Relaxed structures: IrPd7

One point defect at a time was put into IrPd7: Ir-on-Pd antisite (next to 12 Pd); Pd vacancy (next to 2 Ir and 10 Pd); Ir vacancy. The perfect cell has 32 atoms. Its lattice was held, and the atoms relaxed.

IrPd7 (Fm-3m), relaxed in MS-B86bl (VASP):
{"group": "Fm-3m", "cell": {"a": 7.752}, "sites": [["Ir", "4b", 0, 0, 0.5], ["Pd", "4a", 0, 0, 0], ["Pd", "24d", 0, 0.25, 0.25]]}

IrPd7 (Fm-3m), relaxed in r2SCAN+SOC (our DFT code):
{"group": "Fm-3m", "cell": {"a": 7.791}, "sites": [["Ir", "4b", 0, 0, 0.5], ["Pd", "4a", 0, 0, 0], ["Pd", "24d", 0, 0.25, 0.25]]}

A neutral Ir-on-Pd antisite (next to 12 Pd) in IrPd7 (Fm-3m), 32-atom cell, relaxed in r2SCAN (our DFT code):
{"group": "Pm-3m", "cell": {"a": 7.787}, "sites": [["Ir", "1a", 0, 0, 0], ["Ir", "1b", 0.5, 0.5, 0.5], ["Ir", "3d", 0, 0, 0.5], ["Pd", "3c", 0, 0.5, 0.5], ["Pd", "12i", 0, 0.2481, 0.2481], ["Pd", "12j", 0.2497, 0.2497, 0.5]]}

A neutral Ir-on-Pd antisite (next to 12 Pd) in IrPd7 (Fm-3m), 32-atom cell, relaxed in PBEsol (our DFT code):
{"group": "Pm-3m", "cell": {"a": 7.73}, "sites": [["Ir", "1a", 0, 0, 0], ["Ir", "1b", 0.5, 0.5, 0.5], ["Ir", "3d", 0, 0, 0.5], ["Pd", "3c", 0, 0.5, 0.5], ["Pd", "12i", 0, 0.2483, 0.2483], ["Pd", "12j", 0.2497, 0.2497, 0.5]]}

A neutral Pd vacancy (next to 2 Ir and 10 Pd) in IrPd7 (Fm-3m), 32-atom cell, relaxed in r2SCAN (our DFT code):
{"group": "Cmmm", "cell": {"a": 11.013, "b": 11.013, "c": 7.787}, "sites": [["Ir", "4g", 0.2448, 0.5, 0], ["Ir", "4j", 0, 0.2462, 0.5], ["Pd", "2b", 0, 0.5, 0], ["Pd", "2c", 0, 0.5, 0.5], ["Pd", "2d", 0, 0, 0.5], ["Pd", "4e", 0.25, 0.25, 0], ["Pd", "4f", 0.25, 0.25, 0.5], ["Pd", "4h", 0.2479, 0, 0.5], ["Pd", "4i", 0, 0.2458, 0], ["Pd", "16r", 0.1232, 0.1214, 0.2418], ["Pd", "16r", 0.1253, 0.3733, 0.2511]]}

A neutral Pd vacancy (next to 2 Ir and 10 Pd) in IrPd7 (Fm-3m), 32-atom cell, relaxed in PBEsol (our DFT code):
{"group": "Cmmm", "cell": {"a": 10.932, "b": 10.932, "c": 7.73}, "sites": [["Ir", "4g", 0.2457, 0.5, 0], ["Ir", "4j", 0, 0.2466, 0.5], ["Pd", "2b", 0, 0.5, 0], ["Pd", "2c", 0, 0.5, 0.5], ["Pd", "2d", 0, 0, 0.5], ["Pd", "4e", 0.25, 0.25, 0], ["Pd", "4f", 0.25, 0.25, 0.5], ["Pd", "4h", 0.2481, 0, 0.5], ["Pd", "4i", 0, 0.2459, 0], ["Pd", "16r", 0.1233, 0.1217, 0.2424], ["Pd", "16r", 0.1253, 0.3734, 0.2509]]}

A neutral Ir vacancy in IrPd7 (Fm-3m), 32-atom cell, relaxed in r2SCAN (our DFT code):
{"group": "Pm-3m", "cell": {"a": 7.787}, "sites": [["Ir", "3d", 0, 0, 0.5], ["Pd", "1a", 0, 0, 0], ["Pd", "3c", 0, 0.5, 0.5], ["Pd", "12i", 0, 0.2503, 0.2503], ["Pd", "12j", 0.2495, 0.2495, 0.5]]}

A neutral Ir vacancy in IrPd7 (Fm-3m), 32-atom cell, relaxed in PBEsol (our DFT code):
{"group": "Pm-3m", "cell": {"a": 7.73}, "sites": [["Ir", "3d", 0, 0, 0.5], ["Pd", "1a", 0, 0, 0], ["Pd", "3c", 0, 0.5, 0.5], ["Pd", "12i", 0, 0.2504, 0.2504], ["Pd", "12j", 0.25, 0.25, 0.5]]}

A neutral Ir vacancy in IrPd7 (Fm-3m), 32-atom cell, relaxed in MS-B86bl (VASP):
{"group": "Pm-3m", "cell": {"a": 7.752}, "sites": [["Ir", "3d", 0, 0, 0.5], ["Pd", "1a", 0, 0, 0], ["Pd", "3c", 0, 0.5, 0.5], ["Pd", "12i", 0, 0.2502, 0.2502], ["Pd", "12j", 0.2492, 0.2492, 0.5]]}

A neutral Ir vacancy in IrPd7 (Fm-3m), 32-atom cell, relaxed in r2SCAN+SOC (our DFT code):
{"group": "Pm-3m", "cell": {"a": 7.791}, "sites": [["Ir", "3d", 0, 0, 0.5], ["Pd", "1a", 0, 0, 0], ["Pd", "3c", 0, 0.5, 0.5], ["Pd", "12i", 0, 0.2503, 0.2503], ["Pd", "12j", 0.2497, 0.2497, 0.5]]}
